Relaxed structures from a DFT study of atomic F adsorbed on fluorinated anatase TiO2(001), with 4.7 terminal F per nm²

They can include metastable forms and reference structures, such as a clean host or a free molecule. Learned potentials proposed many of the starting structures, and made any amorphous part.

A slab (F13O66Ti36, net moment 1 μB), relaxed in r2SCAN+rVV10 with the first 57 atoms held:
115
Lattice="11.3252 0 0 0 11.3252 0 0 0 27" pbc="T T F"
F 3.768 4.335 5.008
F 7.544 4.325 5
F 11.319 4.337 5.009
F 3.769 6.906 5.009
F 7.546 6.896 5.016
F 11.319 6.907 5.008
O 3.77 1.609 5.82
O 7.545 1.607 5.821
O 11.318 1.609 5.819
O 3.769 9.633 5.819
O 7.543 9.63 5.817
O 11.322 9.633 5.818
Ti 3.769 3.296 6.407
Ti 7.545 3.295 6.405
Ti 11.319 3.296 6.407
Ti 3.769 7.946 6.407
Ti 7.545 7.944 6.408
Ti 11.32 7.946 6.406
Ti 3.769 11.283 6.59
Ti 7.544 11.28 6.59
Ti 11.319 11.283 6.589
O 1.882 3.5 6.858
O 5.658 3.503 6.857
O 9.432 3.503 6.857
O 1.882 7.74 6.858
O 5.657 7.74 6.858
O 9.433 7.743 6.859
O 1.882 11.284 6.949
O 5.657 11.283 6.949
O 9.432 11.28 6.949
O 3.77 3.715 8.383
O 7.545 3.715 8.383
O 11.32 3.714 8.383
O 3.77 7.529 8.384
O 7.545 7.529 8.384
O 11.32 7.528 8.384
O 3.769 11.283 8.504
O 7.545 11.282 8.504
O 11.319 11.285 8.504
Ti 1.884 3.74 8.813
Ti 5.659 3.74 8.813
Ti 9.433 3.74 8.813
Ti 1.882 7.504 8.814
Ti 5.657 7.505 8.814
Ti 9.433 7.505 8.814
Ti 1.882 11.285 8.899
Ti 5.657 11.286 8.899
Ti 9.432 11.286 8.899
O 1.883 5.622 9.229
O 5.657 5.622 9.229
O 9.433 5.622 9.229
O 1.882 1.847 9.27
O 5.657 1.847 9.27
O 9.431 1.847 9.27
O 1.881 9.396 9.271
O 5.657 9.396 9.271
O 9.433 9.396 9.272
O 1.817 3.739 10.808
O 5.723 3.738 10.808
O 9.433 3.734 10.804
O 1.865 7.503 10.843
O 5.675 7.503 10.843
O 1.884 11.294 10.848
O 5.656 11.294 10.848
O 9.432 7.504 10.855
O 9.432 11.288 10.858
Ti 1.866 1.871 11.181
Ti 5.673 1.871 11.182
Ti 9.432 1.868 11.198
Ti 1.91 5.632 11.273
Ti 5.635 5.631 11.273
Ti 9.434 5.621 11.277
Ti 1.914 9.378 11.264
Ti 5.629 9.378 11.265
Ti 9.434 9.367 11.291
O 3.77 1.986 11.54
O 7.546 1.861 11.609
O 11.319 1.86 11.609
O 3.77 5.535 11.61
O 3.77 9.397 11.595
O 7.552 5.597 11.708
O 11.312 5.597 11.708
O 0.002 9.415 11.732
O 7.537 9.415 11.732
O 1.902 1.729 13.161
O 5.637 1.729 13.161
O 9.432 1.853 13.166
O 9.432 5.346 13.229
O 1.889 5.486 13.231
O 5.651 5.486 13.232
O 1.92 9.605 13.261
O 5.619 9.607 13.262
O 9.432 9.587 13.258
Ti 3.769 1.945 13.41
Ti 7.548 1.824 13.515
Ti 11.316 1.824 13.514
F 3.771 7.498 13.45
Ti 0.004 5.185 13.666
Ti 7.535 5.185 13.667
Ti 3.769 9.392 13.732
Ti 7.544 9.809 13.689
Ti 11.319 9.808 13.689
Ti 3.769 5.412 13.753
O 3.77 0.063 13.964
O 3.77 3.607 14.064
O 0.064 3.485 14.244
O 7.476 3.485 14.244
O 7.557 0.168 14.283
O 11.308 0.168 14.283
F 7.585 6.204 15.079
F 11.281 6.203 15.08
F 0.024 8.758 15.08
F 7.514 8.758 15.08
F 3.768 5.899 15.434
F 3.767 9.136 15.462

A slab (F13O66Ti36, net moment 1 μB), relaxed in r2SCAN+rVV10 with the first 57 atoms held:
115
Lattice="11.3252 0 0 0 11.3252 0 0 0 27" pbc="T T F"
F 3.768 4.335 5.008
F 7.544 4.325 5
F 11.319 4.337 5.009
F 3.769 6.906 5.009
F 7.546 6.896 5.016
F 11.319 6.907 5.008
O 3.77 1.609 5.82
O 7.545 1.607 5.821
O 11.318 1.609 5.819
O 3.769 9.633 5.819
O 7.543 9.63 5.817
O 11.322 9.633 5.818
Ti 3.769 3.296 6.407
Ti 7.545 3.295 6.405
Ti 11.319 3.296 6.407
Ti 3.769 7.946 6.407
Ti 7.545 7.944 6.408
Ti 11.32 7.946 6.406
Ti 3.769 11.283 6.59
Ti 7.544 11.28 6.59
Ti 11.319 11.283 6.589
O 1.882 3.5 6.858
O 5.658 3.503 6.857
O 9.432 3.503 6.857
O 1.882 7.74 6.858
O 5.657 7.74 6.858
O 9.433 7.743 6.859
O 1.882 11.284 6.949
O 5.657 11.283 6.949
O 9.432 11.28 6.949
O 3.77 3.715 8.383
O 7.545 3.715 8.383
O 11.32 3.714 8.383
O 3.77 7.529 8.384
O 7.545 7.529 8.384
O 11.32 7.528 8.384
O 3.769 11.283 8.504
O 7.545 11.282 8.504
O 11.319 11.285 8.504
Ti 1.884 3.74 8.813
Ti 5.659 3.74 8.813
Ti 9.433 3.74 8.813
Ti 1.882 7.504 8.814
Ti 5.657 7.505 8.814
Ti 9.433 7.505 8.814
Ti 1.882 11.285 8.899
Ti 5.657 11.286 8.899
Ti 9.432 11.286 8.899
O 1.883 5.622 9.229
O 5.657 5.622 9.229
O 9.433 5.622 9.229
O 1.882 1.847 9.27
O 5.657 1.847 9.27
O 9.431 1.847 9.27
O 1.881 9.396 9.271
O 5.657 9.396 9.271
O 9.433 9.396 9.272
O 1.813 3.75 10.806
O 5.727 3.75 10.806
O 9.432 3.733 10.808
O 1.796 7.494 10.819
O 5.743 7.494 10.819
O 9.432 7.504 10.848
O 1.952 11.281 10.866
O 5.588 11.281 10.866
O 9.432 11.288 10.858
Ti 1.967 1.866 11.222
Ti 5.572 1.866 11.223
Ti 9.432 1.865 11.219
Ti 1.791 5.626 11.221
Ti 5.747 5.626 11.221
Ti 9.432 5.626 11.245
Ti 1.92 9.372 11.263
Ti 5.622 9.372 11.263
Ti 9.434 9.38 11.284
O 3.77 2.04 11.549
O 0.013 1.83 11.619
O 7.526 1.83 11.619
O 3.769 5.581 11.572
O 3.77 9.185 11.622
O 7.576 5.56 11.668
O 11.287 5.56 11.668
O 0.004 9.421 11.718
O 7.536 9.422 11.718
O 1.934 1.855 13.207
O 5.606 1.852 13.207
O 9.432 1.898 13.174
O 9.432 5.501 13.237
O 1.846 5.652 13.19
O 5.692 5.652 13.19
O 9.433 9.607 13.242
O 1.913 9.56 13.258
O 5.626 9.561 13.258
O 3.768 0.005 13.445
Ti 3.769 5.556 13.405
Ti 0.015 1.862 13.492
Ti 7.525 1.862 13.491
Ti 7.554 5.256 13.687
Ti 11.31 5.256 13.687
Ti 3.77 9.468 13.739
Ti 7.547 9.825 13.67
Ti 11.319 9.825 13.671
Ti 3.77 2.04 13.772
F 3.769 7.422 13.949
O 3.771 3.876 13.974
O 0.007 0.19 14.234
O 7.534 0.19 14.234
O 0.043 3.564 14.199
O 7.496 3.564 14.198
F 7.542 8.765 15.058
F 11.323 8.766 15.059
F 7.551 6.189 15.163
F 11.312 6.19 15.162
F 3.769 1.694 15.493
F 3.772 9.501 15.492
